Relaxed point defects in Gd3Ga5O12 (Ia-3d)

Each is one defect in a periodic cell, named by the atoms that it adds and removes. Nearby atoms may have rearranged, and its site needn't be the most stable one. Unless it was free, the lattice is the bulk crystal's, which may come from another functional.

One interstitial Br atom (BrGa20Gd12O48, net moment 1 μB), relaxed in r2SCAN with the lattice free:
81
Lattice="6.3088 6.2051 -6.2503 6.2192 6.2098 6.1658 6.303 -6.2881 6.1611" pbc="T T T"
O 7.465 3.746 -3.426
Gd 7.931 6.178 -3.24
Ga 3.221 3.12 -3.141
Ga 9.438 3.054 -3.132
O 9.862 4.9 -2.518
O 5.923 5.404 -1.903
Gd 6.291 3.055 -1.641
O 10.092 8.913 -1.38
O 8.832 2.672 -1.324
O 3.892 3.45 -1.322
O 8.312 6.339 -0.698
O 11.947 4.299 -0.476
Ga 12.577 -0.034 -0.121
Ga 9.555 1.505 -0.075
Gd 9.553 4.57 -0.116
Ga 9.452 7.697 -0.135
Gd 3.142 1.581 -0.016
Ga 6.349 5.962 -0.028
Ga 6.519 0.103 0.061
O 11.879 10.549 0.204
O 5.637 1.765 0.282
O 6.971 4.211 0.302
O 10.747 6.533 0.541
O 1.806 -0.249 0.58
O 8.322 0.362 0.655
O 10.16 2.7 1.187
Ga 12.535 9.328 1.444
Ga 6.278 3.008 1.505
Gd 12.625 3.033 1.511
O 12.961 5.496 1.73
O 6.053 -0.748 1.823
O 12.202 0.535 1.754
O 3.688 1.128 2.275
O 9.012 4.955 2.304
O 9.824 -1.326 2.363
O 11.253 8.631 2.607
O 7.538 2.356 2.671
O 5.035 3.754 2.659
O 14.147 2.177 2.825
Gd 10.951 6.279 2.848
Ga 4.795 -0.115 3.033
Ga 3.211 3.07 2.952
Ga 9.38 3.071 2.979
Ga 14.135 6.106 3.031
Ga 7.832 6.182 3.023
Gd 7.934 -0.053 3.084
Ga 11.04 -0.073 3.053
O 11.214 3.902 3.24
O 7.652 -2.526 3.434
O 15.401 4.862 3.612
O 9.823 1.215 3.692
O 9.046 7.443 3.678
O 12.871 6.788 4.238
O 5.964 0.61 4.299
O 6.581 5.583 4.255
Ga 6.309 -3.153 4.577
Gd 6.233 3.057 4.578
O 8.614 3.435 4.806
Br 12.791 1.832 4.873
Ga 11.687 4.072 4.972
O 10.607 5.607 5.421
O 16.967 6.502 5.362
O 8.18 -0.405 5.455
O 6.936 -4.388 5.796
O 13.283 4.53 5.782
Ga 9.531 -1.555 6.017
Gd 15.73 4.573 6.012
Ga 6.3 -0.067 6.13
Ga 9.124 4.654 6.103
Gd 9.233 1.564 6.231
O 11.092 2.821 6.212
O 6.878 1.835 6.513
O 10.753 -0.308 6.69
O 8.933 -2.758 7.246
O 15.107 2.646 7.286
O 9.362 3.52 7.481
Gd 12.812 3.004 7.672
O 12.953 0.564 7.884
O 9.036 1.158 8.63
Gd 10.983 -0.039 9.165
O 11.314 2.43 9.458
